Relaxed point defects in TiTa2Sc2N5 (R-3m)

Each is one defect in a periodic cell, named by the atoms that it adds and removes. Nearby atoms may have rearranged, and its site needn't be the most stable one. Unless it was free, the lattice is the bulk crystal's, which may come from another functional.

O in place of one N atom (N44OSc18Ta18Ti9, net moment 6.5 μB), relaxed in r2SCAN:
90
Lattice="-3.0475 3.519 13.1188 -7.6188 -4.3987 13.1188 -1.5238 -0.8797 26.2376" pbc="T T T"
N -1.521 -0.878 6.56
Sc -3.044 -1.758 7.869
Sc -1.521 0.88 7.869
N -4.573 -2.64 9.21
N -3.046 0.001 9.215
Ta -6.094 -3.518 10.538
Ta -4.568 -0.879 10.536
Ta -1.522 -0.879 10.534
Ta -3.045 1.759 10.535
N -4.57 -2.638 11.88
N -3.045 0.001 11.879
Ti -7.617 -4.398 13.122
Ti -6.094 -1.756 13.12
Ti -3.044 -1.758 13.119
Ti -4.569 0.882 13.12
N -6.09 -3.516 14.359
N -4.567 -0.879 14.36
N -1.52 -0.878 14.36
N -3.044 1.762 14.361
Ta -4.567 -2.637 15.705
Ta -3.044 0.001 15.704
N -6.092 -3.517 17.024
N -4.568 -0.878 17.024
N -1.517 -0.876 17.029
N -3.042 1.76 17.027
Sc -7.615 -4.397 18.373
Sc -6.091 -1.758 18.37
Sc -3.045 -1.758 18.37
Sc -4.569 0.881 18.373
N -7.625 -2.623 19.679
N -4.569 -2.638 19.68
N -6.11 0.002 19.679
N -3.028 0.002 19.679
Sc -6.093 -3.518 20.985
Sc -7.594 -0.891 21.015
Sc -4.569 -0.878 20.985
Sc -1.545 -0.892 21.015
Sc -3.046 1.761 20.988
N -7.617 -4.397 22.334
N -9.141 -1.755 22.329
N -6.095 -1.758 22.331
N -3.044 -1.758 22.331
N -4.569 0.881 22.334
Ta -7.618 -2.64 23.654
Ta -4.57 -2.638 23.651
Ta -6.093 0.002 23.654
Ta -3.046 0.002 23.654
N -7.618 -4.398 24.999
N -9.141 -1.758 24.998
N -6.093 -1.759 24.997
N -3.046 -1.759 24.997
N -4.569 0.882 24.998
Ti -9.141 -3.516 26.238
Ti -6.09 -3.516 26.237
Ti -7.615 -0.88 26.239
Ti -4.569 -0.879 26.239
N -7.615 -2.637 27.479
N -4.567 -2.637 27.481
N -6.092 0.003 27.479
N -3.044 0.002 27.48
Ta -7.615 -4.396 28.82
Ta -9.137 -1.756 28.823
Ta -6.092 -1.756 28.823
Ta -3.043 -1.757 28.827
Ta -4.569 0.882 28.823
N -7.615 -2.641 30.149
N -4.569 -2.638 30.146
N -6.091 0.002 30.143
N -3.044 0.004 30.146
Sc -9.163 -3.504 31.462
Sc -6.069 -3.504 31.463
Sc -7.616 -0.877 31.489
Sc -4.569 -0.878 31.492
O -7.617 -4.397 32.798
N -9.131 -1.773 32.798
N -6.101 -1.773 32.798
N -4.56 0.896 32.798
Sc -7.616 -2.611 34.134
Sc -6.092 0.001 34.104
N -9.137 -3.52 35.447
N -7.617 -0.88 35.45
Ta -9.143 -1.759 36.773
N -9.14 -3.518 38.117
N -7.617 -0.878 38.116
Ti -10.663 -2.64 39.357
N -9.139 -1.757 40.598
Ta -9.137 -3.516 41.942
Ta -7.614 -0.879 41.942
N -9.143 -1.756 43.268
Sc -10.663 -2.664 44.581
